Relaxed structures: Pnma Ru2Si(001) on Fm-3m Al(100)

3 cells of Ru2Si(001) on 8 of Al(100), with [010] along [001]; the film is strained by +0.8% and −0.6% in the plane and +0.1% along its normal. The learned potential PET-MAD placed the film on the substrate, for up to three pairs of terminations. DFT then relaxed up to 6 Å on each side of the interface, with the rest of the substrate held and the rest of the film rigid, and the same atoms of each slab alone.

The interface (48 Al, 48 Ru and 24 Si atoms), relaxed in r2SCAN+rVV10:
120
Lattice="2.8127 2.8127 0 -11.2508 11.2508 0 0 0 38.4" pbc="T T F"
Al 1.404 1.403 6.523
Al -1.409 4.216 6.523
Al 1.404 4.216 6.523
Al -4.221 7.028 6.523
Al -1.409 7.028 6.523
Al -7.034 9.841 6.523
Al -4.221 9.841 6.523
Al -7.034 12.654 6.523
Al -0.002 2.811 8.553
Al 2.81 2.811 8.553
Al -2.815 5.624 8.553
Al -0.002 5.624 8.553
Al -5.628 8.436 8.553
Al -2.815 8.436 8.553
Al -8.441 11.249 8.553
Al -5.628 11.249 8.553
Al 1.406 1.406 10.566
Al -4.219 4.219 10.566
Al -1.407 4.219 10.566
Al 1.406 4.219 10.566
Al -7.032 7.032 10.566
Al -4.219 7.031 10.566
Al -9.845 9.844 10.566
Al -7.032 9.844 10.566
Al -8.44 8.44 12.538
Al -0.029 0.029 12.576
Al -2.831 2.831 12.616
Al -0.023 2.836 12.6
Al -5.591 5.591 12.561
Al -2.801 5.613 12.604
Al -5.611 8.424 12.573
Al -8.464 11.277 12.599
Al -7.027 9.84 14.479
Al -1.442 1.443 14.639
Al 1.367 1.447 14.607
Al -6.938 6.938 14.555
Al -4.207 7.02 14.601
Al -9.878 9.878 14.608
Al -1.421 4.235 14.727
Al -4.279 4.279 14.692
Al -8.356 8.356 16.16
Al -11.234 11.235 16.475
Al -2.917 2.919 16.58
Al -3.033 5.847 16.854
Al -5.865 5.866 16.886
Al 0.018 2.796 16.956
Al -8.114 10.927 17.116
Al -6.12 8.934 17.599
Ru -4.382 4.384 18.243
Ru -1.072 1.073 18.37
Ru -8.551 8.552 18.494
Ru -4.488 7.302 18.768
Si -10.575 10.576 18.877
Si -2.819 2.821 19
Si -6.917 6.919 19.013
Ru -8.235 11.049 19.578
Ru -0.653 3.466 19.674
Ru -2.54 5.354 19.993
Ru 1.192 1.622 20.085
Ru -6.281 9.095 20.159
Si -4.711 4.713 20.82
Si -0.987 0.988 20.938
Si -8.554 8.556 20.973
Ru -3.567 9.192 21.163
Ru -10.272 10.273 21.237
Ru -2.759 2.759 21.321
Ru -0.114 2.928 22.143
Ru -3.737 6.552 22.194
Ru -7.642 10.456 22.184
Si -1.89 4.703 22.397
Si -5.464 8.276 22.4
Si -9.377 12.19 22.395
Ru -7.776 7.776 23.194
Ru -0.312 0.312 23.265
Ru -4.058 4.058 23.285
Ru -2.167 2.17 23.812
Ru -5.917 5.921 23.812
Ru -9.668 9.671 23.812
Si 0.068 2.728 24.626
Si -3.682 6.478 24.626
Si -7.433 10.228 24.626
Ru -1.945 4.76 24.898
Ru -5.695 8.51 24.898
Ru -9.445 12.26 24.898
Ru 1.961 3.642 25.849
Ru -1.789 7.392 25.849
Ru -5.54 11.142 25.849
Si -0.05 5.675 26.117
Si -3.801 9.425 26.117
Si -7.551 13.175 26.117
Ru -0.627 3.418 26.932
Ru -4.377 7.168 26.932
Ru -8.127 10.918 26.932
Ru 1.246 1.546 27.474
Ru -2.504 5.296 27.474
Ru -6.255 9.047 27.474
Si 1.832 3.773 28.332
Si -1.919 7.524 28.332
Si -5.669 11.274 28.332
Ru 0.09 5.512 28.633
Ru -3.661 9.262 28.633
Ru -7.411 13.013 28.633
Ru -0.069 2.859 29.51
Ru -3.82 6.609 29.51
Ru -7.57 10.36 29.51
Si -1.845 4.635 29.703
Si -5.596 8.386 29.703
Si -9.346 12.136 29.703
Ru 2.486 3.119 30.687
Ru -1.264 6.869 30.687
Ru -5.014 10.619 30.687
Ru 0.654 4.947 31.193
Ru -3.096 8.698 31.193
Ru -6.846 12.448 31.193
Si 0.402 2.389 31.853
Si -3.348 6.139 31.853
Si -7.098 9.889 31.853
Ru -1.599 4.387 31.984
Ru -5.35 8.137 31.984
Ru -9.1 11.887 31.984

The strained slab of Pnma Ru2Si(001) alone (48 Ru and 24 Si atoms), relaxed in r2SCAN+rVV10:
72
Lattice="2.8127 2.8127 0 -11.2508 11.2508 0 0 0 26.88" pbc="T T F"
Ru -1.211 1.214 6.802
Ru -4.962 4.965 6.803
Ru -8.712 8.715 6.803
Si -3.198 3.202 6.945
Si -6.949 6.953 6.946
Si -10.699 10.703 6.945
Ru -0.715 3.532 7.653
Ru -4.466 7.282 7.653
Ru -8.216 11.033 7.653
Ru 1.236 1.581 8.111
Ru -2.514 5.331 8.111
Ru -6.264 9.081 8.112
Si -0.958 0.963 9.098
Si -4.708 4.714 9.098
Si -8.459 8.464 9.099
Ru -2.738 2.742 9.288
Ru -6.488 6.491 9.288
Ru -10.239 10.242 9.288
Ru -0.104 2.922 10.164
Ru -3.854 6.672 10.164
Ru -7.606 10.423 10.165
Si -1.849 4.665 10.464
Si -5.599 8.414 10.464
Si -9.35 12.166 10.463
Ru -0.301 0.305 11.338
Ru -4.051 4.055 11.338
Ru -7.801 7.805 11.337
Ru -2.177 2.183 11.878
Ru -5.927 5.934 11.878
Ru -9.677 9.684 11.878
Si 0.058 2.74 12.693
Si -3.692 6.491 12.693
Si -7.442 10.241 12.693
Ru -1.954 4.773 12.964
Ru -5.705 8.523 12.964
Ru -9.455 12.274 12.964
Ru 1.951 3.655 13.915
Ru -1.799 7.405 13.915
Ru -5.549 11.155 13.915
Si -2.873 2.875 14.183
Si -6.623 6.625 14.183
Si -10.373 10.376 14.183
Ru -0.636 3.431 14.999
Ru -4.387 7.181 14.999
Ru -8.137 10.931 14.999
Ru 1.236 1.559 15.54
Ru -2.514 5.309 15.54
Ru -6.264 9.06 15.54
Si 1.822 3.786 16.399
Si -1.928 7.537 16.399
Si -5.678 11.287 16.399
Ru 0.08 5.525 16.7
Ru -3.67 9.275 16.7
Ru -7.421 13.026 16.7
Ru -0.079 2.872 17.576
Ru -3.829 6.622 17.576
Ru -7.579 10.373 17.576
Si -1.855 4.648 17.77
Si -5.605 8.399 17.77
Si -9.355 12.149 17.77
Ru 2.477 3.132 18.753
Ru -1.274 6.882 18.753
Ru -5.024 10.632 18.753
Ru 0.645 4.96 19.259
Ru -3.106 8.711 19.259
Ru -6.856 12.461 19.259
Si 0.393 2.402 19.919
Si -3.358 6.152 19.919
Si -7.108 9.902 19.919
Ru -1.609 4.4 20.05
Ru -5.359 8.15 20.05
Ru -9.109 11.9 20.05
